Relaxed structures: I41/amd Sn(100) on P63/mmc Be(10-11)

5 cells of Sn(100) on 10 of Be(10-11), with [012] along [2-1-1-3]; the film is strained by +1.3% and −2.1% in the plane and +0.5% along its normal. The learned potential PET-MAD placed the film on the substrate, for up to three pairs of terminations. DFT then relaxed up to 6 Å on each side of the interface, with the rest of the substrate held and the rest of the film rigid, and the same atoms of each slab alone.

The interface (Be120Sn40), relaxed in r2SCAN+rVV10:
160
Lattice="-2.2614 -8.1512 0 11.3071 0 0 0 0 33.6" pbc="T T F"
Be -0.003 -4.212 6.907
Be 2.258 -4.212 6.907
Be 4.519 -4.212 6.907
Be 6.781 -4.212 6.907
Be 9.042 -4.212 6.907
Be 1.127 -0.136 6.907
Be 3.389 -0.136 6.907
Be 5.65 -0.136 6.907
Be 7.911 -0.136 6.907
Be 10.173 -0.136 6.907
Be -1.136 -6.058 7.139
Be 1.125 -6.058 7.139
Be 3.387 -6.058 7.139
Be 5.648 -6.058 7.139
Be 7.909 -6.058 7.139
Be -0.005 -1.982 7.139
Be 2.256 -1.982 7.139
Be 4.517 -1.982 7.139
Be 6.779 -1.982 7.139
Be 9.04 -1.982 7.139
Be -0.003 -7.341 8.553
Be 2.259 -7.341 8.553
Be 4.52 -7.341 8.553
Be 6.781 -7.341 8.553
Be 9.043 -7.341 8.553
Be 1.128 -3.265 8.553
Be 3.389 -3.265 8.553
Be 5.651 -3.265 8.553
Be 7.912 -3.265 8.553
Be 10.173 -3.265 8.553
Be -0.002 -5.15 8.899
Be 2.259 -5.15 8.899
Be 4.521 -5.15 8.899
Be 6.782 -5.15 8.899
Be 9.043 -5.15 8.899
Be 1.128 -1.074 8.899
Be 3.39 -1.074 8.899
Be 5.651 -1.074 8.899
Be 7.913 -1.074 8.899
Be 10.174 -1.074 8.899
Be -1.133 -6.428 10.289
Be 1.128 -6.428 10.289
Be 3.39 -6.428 10.289
Be 5.651 -6.428 10.289
Be 7.912 -6.428 10.289
Be -0.003 -2.352 10.289
Be 2.259 -2.352 10.289
Be 4.52 -2.352 10.289
Be 6.782 -2.352 10.289
Be 9.043 -2.352 10.289
Be -1.132 -4.228 10.594
Be 1.13 -4.228 10.594
Be 3.391 -4.228 10.594
Be 5.652 -4.228 10.594
Be 7.914 -4.228 10.594
Be -0.001 -0.153 10.594
Be 2.26 -0.153 10.594
Be 4.522 -0.153 10.594
Be 6.783 -0.153 10.594
Be 9.044 -0.153 10.594
Be 0.007 -5.484 12.024
Be 2.271 -5.485 12.026
Be 4.53 -5.489 12.022
Be 6.788 -5.488 12.024
Be 9.041 -5.489 12.017
Be 1.139 -1.407 12.025
Be 3.39 -1.411 12.023
Be 5.653 -1.41 12.031
Be 7.92 -1.413 12.022
Be 10.185 -1.412 12.013
Be -1.119 -7.362 12.324
Be 1.141 -7.369 12.319
Be 3.396 -7.368 12.316
Be 5.666 -7.369 12.311
Be 7.924 -7.368 12.31
Be 0.012 -3.287 12.307
Be 2.277 -3.286 12.312
Be 4.531 -3.295 12.326
Be 6.789 -3.292 12.315
Be 9.049 -3.295 12.315
Be -1.125 -4.553 13.705
Be 3.403 -4.556 13.743
Be 5.656 -4.564 13.745
Be 7.919 -4.561 13.739
Be 1.146 -4.541 13.717
Be 0.011 -0.48 13.729
Be 2.268 -0.466 13.746
Be 4.532 -0.473 13.75
Be 6.791 -0.486 13.714
Be 9.058 -0.478 13.72
Be 2.279 -6.427 14.038
Be 6.79 -6.442 14.026
Be 3.402 -2.361 14.047
Be 7.935 -2.363 14.044
Be 10.193 -2.354 14.027
Be 0.021 -6.422 14.06
Be 4.535 -6.445 14.071
Be 9.044 -6.432 14.057
Be 5.652 -2.357 14.073
Be 1.148 -2.344 14.057
Be -1.131 -7.696 15.429
Be 3.425 -7.731 15.446
Be 5.66 -7.746 15.435
Be 7.894 -7.71 15.427
Be 0.018 -3.635 15.392
Be 2.238 -3.616 15.447
Be 6.802 -3.649 15.435
Be 9.065 -3.633 15.42
Be 1.159 -7.657 15.479
Be 4.522 -3.629 15.477
Be -1.102 -5.466 15.667
Be 1.148 -5.464 15.721
Be 3.397 -5.485 15.726
Be 5.666 -5.511 15.742
Be 6.814 -1.451 15.704
Be 0.012 -1.405 15.734
Be 2.303 -1.379 15.748
Be 4.542 -1.399 15.731
Be 9.076 -1.424 15.69
Be 7.951 -5.502 15.762
Sn 6.802 -6.916 17.916
Sn 0.955 -3.763 17.928
Sn 1.855 -6.653 17.97
Sn 7.241 -3.3 17.969
Sn 3.602 -2.122 18.036
Sn 6.337 -0.421 18.008
Sn 1.297 -0.153 18.015
Sn 9.454 -5.377 18.099
Sn 4.485 -4.951 18.066
Sn 9.981 -1.775 18.086
Sn 1.103 -6.984 21.035
Sn 7.413 -6.617 21.034
Sn 4.271 -1.704 21.041
Sn 3.813 -5.35 21.078
Sn -1.142 -4.959 21.078
Sn 6.53 -3.725 21.057
Sn 1.545 -3.369 21.073
Sn 9.222 -2.082 21.074
Sn 0.659 -0.473 21.079
Sn 6.97 -0.079 21.075
Sn 6.735 -6.998 24.009
Sn 1.8 -6.595 24.01
Sn 9.448 -5.368 24.009
Sn 4.514 -4.965 24.01
Sn 0.855 -3.738 24.009
Sn 7.228 -3.334 24.01
Sn 3.569 -2.108 24.009
Sn 9.941 -1.704 24.01
Sn 6.282 -0.477 24.009
Sn 1.348 -0.074 24.01
Sn 1.11 -6.965 26.904
Sn 7.411 -6.615 26.902
Sn 3.824 -5.335 26.904
Sn -1.183 -4.985 26.902
Sn 6.537 -3.705 26.904
Sn 1.531 -3.355 26.902
Sn 9.251 -2.075 26.904
Sn 4.245 -1.725 26.902
Sn 0.658 -0.444 26.904
Sn 6.958 -0.094 26.902

The strained slab of I41/amd Sn(100) alone (Sn40), relaxed in r2SCAN+rVV10:
40
Lattice="-2.2614 -8.1512 0 11.3071 0 0 0 0 22.4" pbc="T T F"
Sn 6.826 -6.937 6.765
Sn 1.7 -6.628 6.767
Sn 9.54 -5.307 6.766
Sn 4.413 -4.997 6.763
Sn 0.947 -3.677 6.764
Sn 7.127 -3.368 6.767
Sn 3.66 -2.046 6.766
Sn 9.841 -1.737 6.765
Sn 6.374 -0.417 6.765
Sn 1.247 -0.107 6.766
Sn 1.153 -6.952 9.688
Sn 7.378 -6.611 9.686
Sn 3.868 -5.322 9.686
Sn -1.216 -4.981 9.687
Sn 6.581 -3.692 9.689
Sn 1.498 -3.351 9.685
Sn 9.295 -2.062 9.687
Sn 4.212 -1.72 9.687
Sn 0.701 -0.432 9.688
Sn 6.925 -0.09 9.686
Sn 6.733 -6.987 12.639
Sn 1.799 -6.583 12.64
Sn 9.447 -5.356 12.639
Sn 4.513 -4.953 12.64
Sn 0.854 -3.726 12.639
Sn 7.226 -3.322 12.64
Sn 3.567 -2.096 12.639
Sn 9.94 -1.692 12.64
Sn 6.281 -0.466 12.639
Sn 1.347 -0.062 12.64
Sn 1.109 -6.954 15.534
Sn 7.409 -6.603 15.532
Sn 3.822 -5.323 15.534
Sn -1.184 -4.973 15.532
Sn 6.536 -3.693 15.534
Sn 1.53 -3.343 15.532
Sn 9.25 -2.063 15.534
Sn 4.243 -1.713 15.532
Sn 0.656 -0.432 15.534
Sn 6.957 -0.082 15.532
